Relaxed crystal structures

TlPdSe (C2/m), relaxed in r2SCAN:
{"group": "C2/m", "cell": {"a": 13.532, "b": 3.73, "c": 5.991, "beta": 88.18}, "sites": [["Tl", "4i", 0.1518, 0, 0.6422], ["Pd", "2a", 0, 0, 0], ["Pd", "2d", 0, 0.5, 0.5], ["Se", "4i", 0.3989, 0, 0.8489]]}

TlPdSe (Pnma), relaxed in r2SCAN:
{"group": "Pnma", "cell": {"a": 7.843, "b": 4.471, "c": 9.345}, "sites": [["Tl", "4c", -0.0132, 0.25, 0.6908], ["Pd", "4c", 0.0992, 0.25, -0.0144], ["Se", "4c", 0.7809, 0.25, 0.0513]]}

Pd3Se2 (Cmcm), relaxed in r2SCAN:
{"group": "Cmcm", "cell": {"a": 3.591, "b": 12.294, "c": 7.805}, "sites": [["Pd", "8f", 0, 0.3363, 0.5696], ["Pd", "4c", 0, 0.4641, 0.25], ["Se", "4a", 0, 0, 0], ["Se", "4c", 0, 0.2606, 0.25]]}
